Relaxed structures from a DFT study of the etch step (*Si)2(*SiH)SiH + NF2(g) → (*Si)2(*SiH)Si• + NHF2(g) (NF2• taking H) on Si(100)-(2×1), with one H on each dimer atom

They can include metastable forms, forms that only their symmetry keeps from distorting, and reference structures, such as a clean host or a free molecule. Many lattices were held, and may come from another functional. Learned potentials proposed many of the starting structures, and made any amorphous part.

A slab (2 F, 24 H, 1 N and 56 Si atoms, net moment 1 μB), relaxed in r2SCAN+rVV10 with the first 32 atoms held:
83
Lattice="10.8715 0 0 0 10.8715 0 0 0 27.5" pbc="T T F"
H 0.806 0.806 6.005
H 6.239 0.804 6
H 1.912 1.912 6.005
H 7.35 1.914 6
H 3.524 3.524 6.005
H 8.957 3.522 6
H 4.63 4.63 6.005
H 10.068 4.632 6
H 0.804 6.239 6
H 6.242 6.242 6.005
H 7.348 7.348 6.005
H 1.914 7.35 6
H 3.522 8.957 6
H 8.959 8.959 6.005
H 4.632 10.068 6
H 10.066 10.066 6.005
Si 0 0 6.928
Si 5.436 0 6.928
Si 2.718 2.718 6.928
Si 8.154 2.718 6.928
Si 0 5.436 6.928
Si 5.436 5.436 6.928
Si 2.718 8.154 6.928
Si 8.154 8.154 6.928
Si 4.077 1.359 8.287
Si 9.513 1.359 8.287
Si 1.359 4.077 8.287
Si 6.795 4.077 8.287
Si 4.077 6.795 8.287
Si 9.513 6.795 8.287
Si 1.359 9.513 8.287
Si 6.795 9.513 8.287
Si 8.131 0.023 9.642
Si 5.459 2.694 9.642
Si 10.849 2.741 9.641
Si 8.178 5.412 9.641
Si 2.695 5.459 9.642
Si 0.024 8.13 9.642
Si 5.413 8.176 9.641
Si 2.742 10.848 9.641
Si 1.36 1.358 10.913
Si 4.077 4.076 10.915
Si 6.796 6.794 10.912
Si 9.513 9.512 10.914
Si 6.795 1.358 11.081
Si 9.515 4.077 11.08
Si 1.36 6.794 11.082
Si 4.076 9.51 11.08
Si 0.001 0 12.227
Si 2.717 2.716 12.228
Si 5.439 5.436 12.226
Si 8.154 8.152 12.227
Si 8.157 2.719 12.479
Si 0.001 5.435 12.484
Si 2.717 8.153 12.484
Si 5.434 10.868 12.478
Si 9.592 1.284 13.717
Si 4 1.43 13.717
Si 1.437 3.998 13.723
Si 6.723 4.154 13.716
Si 4.157 6.717 13.719
Si 9.435 6.872 13.722
Si 6.87 9.434 13.717
Si 1.28 9.589 13.722
Si 2.211 0.505 14.94
Si 0.508 2.209 14.942
Si 4.938 3.216 14.928
Si 3.241 4.916 14.926
Si 7.647 5.942 14.94
Si 5.945 7.645 14.939
Si 10.356 8.669 14.937
Si 8.656 10.37 14.931
H 2.588 0.125 16.333
H 0.128 2.585 16.335
H 5.304 2.85 16.329
H 2.898 5.269 16.33
H 8.024 5.563 16.333
H 5.566 8.025 16.332
H 10.714 8.311 16.338
H 8.277 10.748 16.324
F 0.471 5.793 17.579
F 1.946 7.31 17.833
N 1.45 6.197 18.431

A slab (2 F, 24 H, 1 N and 56 Si atoms, net moment 1 μB), relaxed in r2SCAN+rVV10 with the first 32 atoms held:
83
Lattice="10.8715 0 0 0 10.8715 0 0 0 27.5" pbc="T T F"
H 0.806 0.806 6.005
H 6.239 0.804 6
H 1.912 1.912 6.005
H 7.35 1.914 6
H 3.524 3.524 6.005
H 8.957 3.522 6
H 4.63 4.63 6.005
H 10.068 4.632 6
H 0.804 6.239 6
H 6.242 6.242 6.005
H 7.348 7.348 6.005
H 1.914 7.35 6
H 3.522 8.957 6
H 8.959 8.959 6.005
H 4.632 10.068 6
H 10.066 10.066 6.005
Si 0 0 6.928
Si 5.436 0 6.928
Si 2.718 2.718 6.928
Si 8.154 2.718 6.928
Si 0 5.436 6.928
Si 5.436 5.436 6.928
Si 2.718 8.154 6.928
Si 8.154 8.154 6.928
Si 4.077 1.359 8.287
Si 9.513 1.359 8.287
Si 1.359 4.077 8.287
Si 6.795 4.077 8.287
Si 4.077 6.795 8.287
Si 9.513 6.795 8.287
Si 1.359 9.513 8.287
Si 6.795 9.513 8.287
Si 8.13 0.023 9.642
Si 5.458 2.696 9.643
Si 10.85 2.742 9.641
Si 8.178 5.412 9.639
Si 2.694 5.46 9.643
Si 0.022 8.131 9.642
Si 5.412 8.175 9.641
Si 2.742 10.847 9.639
Si 1.358 1.355 10.911
Si 4.075 4.079 10.917
Si 6.799 6.796 10.912
Si 9.512 9.512 10.916
Si 6.795 1.36 11.08
Si 9.517 4.082 11.077
Si 1.358 6.796 11.082
Si 4.072 9.508 11.077
Si 2.72 2.713 12.227
Si 5.44 5.434 12.228
Si 8.155 8.151 12.23
Si 0.002 10.87 12.228
Si 8.163 2.723 12.47
Si 10.867 5.446 12.486
Si 2.708 8.158 12.487
Si 5.431 10.863 12.471
Si 9.591 1.29 13.709
Si 3.998 1.417 13.711
Si 1.42 3.995 13.715
Si 6.736 4.156 13.711
Si 4.158 6.733 13.717
Si 9.435 6.881 13.735
Si 6.864 9.435 13.71
Si 1.272 9.591 13.733
Si 3.276 4.876 14.831
Si 2.209 0.506 14.944
Si 0.505 2.206 14.942
Si 4.963 3.19 14.915
Si 7.648 5.944 14.945
Si 5.947 7.649 14.943
Si 10.336 8.69 14.948
Si 8.641 10.386 14.918
H 2.591 0.133 16.338
H 0.126 2.591 16.333
H 5.319 2.833 16.319
H 8.02 5.561 16.339
H 5.562 8.029 16.334
H 8.258 10.769 16.309
H 10.657 8.371 16.362
F 0.602 5.89 16.814
F 2.175 7.435 16.885
H 2.446 5.581 17.002
N 1.785 6.229 17.499

A slab (2 F, 24 H, 1 N and 56 Si atoms, net moment 1 μB), relaxed in r2SCAN+rVV10 with the first 32 atoms held:
83
Lattice="10.8715 0 0 0 10.8715 0 0 0 27.5" pbc="T T F"
H 0.806 0.806 6.005
H 6.239 0.804 6
H 1.912 1.912 6.005
H 7.35 1.914 6
H 3.524 3.524 6.005
H 8.957 3.522 6
H 4.63 4.63 6.005
H 10.068 4.632 6
H 0.804 6.239 6
H 6.242 6.242 6.005
H 7.348 7.348 6.005
H 1.914 7.35 6
H 3.522 8.957 6
H 8.959 8.959 6.005
H 4.632 10.068 6
H 10.066 10.066 6.005
Si 0 0 6.928
Si 5.436 0 6.928
Si 2.718 2.718 6.928
Si 8.154 2.718 6.928
Si 0 5.436 6.928
Si 5.436 5.436 6.928
Si 2.718 8.154 6.928
Si 8.154 8.154 6.928
Si 4.077 1.359 8.287
Si 9.513 1.359 8.287
Si 1.359 4.077 8.287
Si 6.795 4.077 8.287
Si 4.077 6.795 8.287
Si 9.513 6.795 8.287
Si 1.359 9.513 8.287
Si 6.795 9.513 8.287
Si 8.131 0.023 9.641
Si 5.459 2.694 9.641
Si 10.848 2.741 9.641
Si 8.177 5.412 9.641
Si 2.695 5.46 9.642
Si 0.025 8.13 9.642
Si 5.412 8.177 9.642
Si 2.742 10.847 9.642
Si 1.359 1.358 10.913
Si 4.078 4.077 10.913
Si 6.794 6.794 10.913
Si 9.514 9.513 10.912
Si 6.794 1.358 11.08
Si 9.514 4.077 11.081
Si 1.363 6.798 11.082
Si 4.075 9.51 11.083
Si 2.718 2.717 12.224
Si 5.436 5.436 12.229
Si 8.155 8.153 12.223
Si 0.002 10.87 12.229
Si 8.154 2.717 12.479
Si 0.004 5.437 12.478
Si 2.72 8.153 12.491
Si 5.435 10.869 12.48
Si 9.589 1.282 13.716
Si 4 1.435 13.716
Si 1.439 4.001 13.716
Si 6.72 4.152 13.716
Si 4.159 6.715 13.728
Si 9.439 6.873 13.714
Si 6.873 9.434 13.716
Si 1.281 9.591 13.728
Si 2.206 0.518 14.935
Si 0.503 2.217 14.933
Si 4.933 3.22 14.934
Si 3.23 4.92 14.939
Si 7.655 5.938 14.931
Si 5.957 7.64 14.936
Si 10.357 8.663 14.939
Si 8.658 10.366 14.934
H 2.584 0.163 16.335
H 0.126 2.595 16.327
H 5.31 2.84 16.328
H 2.852 5.279 16.337
H 8.033 5.561 16.325
H 5.606 8.016 16.336
H 10.719 8.284 16.335
H 8.279 10.744 16.328
F 2.757 8.134 16.519
N 3.158 8.649 17.716
F 1.998 8.753 18.409

A slab (2 F, 24 H, 1 N and 56 Si atoms, net moment 1 μB), relaxed in r2SCAN+rVV10 with the first 32 atoms held:
83
Lattice="10.8715 0 0 0 10.8715 0 0 0 27.5" pbc="T T F"
H 0.806 0.806 6.005
H 6.239 0.804 6
H 1.912 1.912 6.005
H 7.35 1.914 6
H 3.524 3.524 6.005
H 8.957 3.522 6
H 4.63 4.63 6.005
H 10.068 4.632 6
H 0.804 6.239 6
H 6.242 6.242 6.005
H 7.348 7.348 6.005
H 1.914 7.35 6
H 3.522 8.957 6
H 8.959 8.959 6.005
H 4.632 10.068 6
H 10.066 10.066 6.005
Si 0 0 6.928
Si 5.436 0 6.928
Si 2.718 2.718 6.928
Si 8.154 2.718 6.928
Si 0 5.436 6.928
Si 5.436 5.436 6.928
Si 2.718 8.154 6.928
Si 8.154 8.154 6.928
Si 4.077 1.359 8.287
Si 9.513 1.359 8.287
Si 1.359 4.077 8.287
Si 6.795 4.077 8.287
Si 4.077 6.795 8.287
Si 9.513 6.795 8.287
Si 1.359 9.513 8.287
Si 6.795 9.513 8.287
Si 8.13 0.023 9.641
Si 5.459 2.695 9.642
Si 10.848 2.742 9.641
Si 8.178 5.412 9.641
Si 2.694 5.459 9.642
Si 0.023 8.129 9.641
Si 5.412 8.177 9.641
Si 2.741 10.848 9.641
Si 1.359 1.359 10.912
Si 4.076 4.077 10.913
Si 6.795 6.795 10.913
Si 9.512 9.511 10.913
Si 6.796 1.36 11.081
Si 9.514 4.078 11.082
Si 1.358 6.793 11.082
Si 4.076 9.511 11.08
Si 0.001 -0.001 12.224
Si 2.718 2.718 12.227
Si 5.436 5.436 12.225
Si 8.154 8.153 12.228
Si 5.436 -0.001 12.478
Si 8.156 2.72 12.48
Si 0 5.436 12.488
Si 2.716 8.152 12.48
Si 9.592 1.282 13.715
Si 4.001 1.434 13.716
Si 1.438 3.997 13.725
Si 6.72 4.156 13.717
Si 4.154 6.716 13.717
Si 9.434 6.874 13.726
Si 6.87 9.437 13.716
Si 1.28 9.588 13.716
Si 2.214 0.502 14.933
Si 0.512 2.202 14.937
Si 4.934 3.222 14.932
Si 3.234 4.923 14.936
Si 7.64 5.947 14.939
Si 5.939 7.649 14.934
Si 10.361 8.669 14.938
Si 8.659 10.369 14.932
H 2.59 0.125 16.327
H 0.135 2.562 16.335
H 5.311 2.845 16.326
H 2.876 5.297 16.335
H 8.001 5.571 16.337
H 5.562 8.027 16.328
H 10.734 8.311 16.337
H 8.281 10.748 16.326
F 0.018 5.446 16.44
N 0.091 5.198 17.778
F 0.812 6.245 18.243

A slab (2 F, 24 H, 1 N and 56 Si atoms, net moment 1 μB), relaxed in r2SCAN+rVV10 with the first 32 atoms held:
83
Lattice="10.8715 0 0 0 10.8715 0 0 0 27.5" pbc="T T F"
H 0.806 0.806 6.005
H 6.239 0.804 6
H 1.912 1.912 6.005
H 7.35 1.914 6
H 3.524 3.524 6.005
H 8.957 3.522 6
H 4.63 4.63 6.005
H 10.068 4.632 6
H 0.804 6.239 6
H 6.242 6.242 6.005
H 7.348 7.348 6.005
H 1.914 7.35 6
H 3.522 8.957 6
H 8.959 8.959 6.005
H 4.632 10.068 6
H 10.066 10.066 6.005
Si 0 0 6.928
Si 5.436 0 6.928
Si 2.718 2.718 6.928
Si 8.154 2.718 6.928
Si 0 5.436 6.928
Si 5.436 5.436 6.928
Si 2.718 8.154 6.928
Si 8.154 8.154 6.928
Si 4.077 1.359 8.287
Si 9.513 1.359 8.287
Si 1.359 4.077 8.287
Si 6.795 4.077 8.287
Si 4.077 6.795 8.287
Si 9.513 6.795 8.287
Si 1.359 9.513 8.287
Si 6.795 9.513 8.287
Si 8.13 0.023 9.641
Si 5.459 2.695 9.641
Si 10.848 2.742 9.642
Si 8.178 5.413 9.642
Si 2.694 5.459 9.642
Si 0.023 8.13 9.642
Si 5.412 8.177 9.641
Si 2.741 10.848 9.642
Si 1.359 1.36 10.913
Si 4.075 4.076 10.913
Si 6.795 6.795 10.913
Si 9.512 9.511 10.913
Si 6.795 1.36 11.08
Si 9.514 4.079 11.082
Si 1.357 6.793 11.082
Si 4.076 9.512 11.081
Si 0 0 12.224
Si 2.717 2.719 12.229
Si 5.435 5.436 12.224
Si 8.154 8.153 12.228
Si 5.435 0 12.478
Si 8.155 2.72 12.479
Si 0 5.436 12.488
Si 2.716 8.152 12.481
Si 9.591 1.283 13.714
Si 4.001 1.435 13.718
Si 1.437 3.998 13.728
Si 6.718 4.156 13.715
Si 4.153 6.716 13.718
Si 9.434 6.874 13.727
Si 6.87 9.437 13.716
Si 1.28 9.59 13.717
Si 2.211 0.505 14.935
Si 0.509 2.203 14.938
Si 4.935 3.222 14.933
Si 3.233 4.924 14.938
Si 7.638 5.946 14.938
Si 5.939 7.649 14.934
Si 10.359 8.671 14.937
Si 8.657 10.371 14.932
H 2.586 0.13 16.33
H 0.131 2.561 16.335
H 5.318 2.844 16.326
H 2.873 5.299 16.338
H 7.997 5.567 16.336
H 5.561 8.025 16.328
H 10.734 8.315 16.336
H 8.28 10.749 16.326
F 0.006 5.449 16.506
N 0.342 5.807 17.779
F 0.081 4.685 18.49

A slab (23 H and 56 Si atoms, net moment 1 μB), relaxed in r2SCAN+rVV10 with the first 32 atoms held:
79
Lattice="10.8715 0 0 0 10.8715 0 0 0 27.5" pbc="T T F"
H 0.806 0.806 6.005
H 6.239 0.804 6
H 1.912 1.912 6.005
H 7.35 1.914 6
H 3.524 3.524 6.005
H 8.957 3.522 6
H 4.63 4.63 6.005
H 10.068 4.632 6
H 0.804 6.239 6
H 6.242 6.242 6.005
H 7.348 7.348 6.005
H 1.914 7.35 6
H 3.522 8.957 6
H 8.959 8.959 6.005
H 4.632 10.068 6
H 10.066 10.066 6.005
Si 0 0 6.928
Si 5.436 0 6.928
Si 2.718 2.718 6.928
Si 8.154 2.718 6.928
Si 0 5.436 6.928
Si 5.436 5.436 6.928
Si 2.718 8.154 6.928
Si 8.154 8.154 6.928
Si 4.077 1.359 8.287
Si 9.513 1.359 8.287
Si 1.359 4.077 8.287
Si 6.795 4.077 8.287
Si 4.077 6.795 8.287
Si 9.513 6.795 8.287
Si 1.359 9.513 8.287
Si 6.795 9.513 8.287
Si 8.129 0.024 9.641
Si 5.457 2.696 9.643
Si 10.85 2.741 9.642
Si 8.177 5.411 9.641
Si 2.694 5.46 9.642
Si 0.023 8.13 9.641
Si 5.413 8.176 9.641
Si 2.743 10.848 9.641
Si 1.359 1.358 10.914
Si 4.075 4.079 10.916
Si 6.796 6.795 10.914
Si 9.512 9.513 10.911
Si 6.793 1.36 11.081
Si 9.512 4.075 11.079
Si 1.358 6.796 11.08
Si 4.078 9.512 11.08
Si -0.001 -0.001 12.225
Si 2.72 2.718 12.232
Si 5.436 5.434 12.231
Si 8.154 8.155 12.225
Si 8.155 2.718 12.48
Si 10.867 5.439 12.479
Si 2.714 8.158 12.479
Si 5.435 10.87 12.48
Si 9.589 1.279 13.716
Si 3.999 1.43 13.721
Si 1.423 4.002 13.719
Si 6.722 4.154 13.72
Si 4.152 6.73 13.718
Si 9.433 6.874 13.719
Si 6.873 9.437 13.717
Si 1.278 9.591 13.719
Si 2.207 0.507 14.938
Si 0.502 2.207 14.936
Si 4.935 3.219 14.934
Si 3.241 4.912 14.878
Si 7.645 5.945 14.938
Si 5.946 7.65 14.937
Si 10.362 8.663 14.937
Si 8.66 10.365 14.936
H 2.582 0.13 16.333
H 0.123 2.584 16.329
H 5.307 2.847 16.33
H 8.022 5.569 16.332
H 5.567 8.028 16.33
H 10.739 8.287 16.331
H 8.282 10.745 16.329

A free molecule (2 F, 1 H and 1 N atoms), relaxed in r2SCAN+rVV10:
4
pbc="F F F"
H 0.833 -0.516 -0.052
N 0.063 -0.04 0.438
F 0.132 1.213 -0.192
F -1.028 -0.657 -0.195
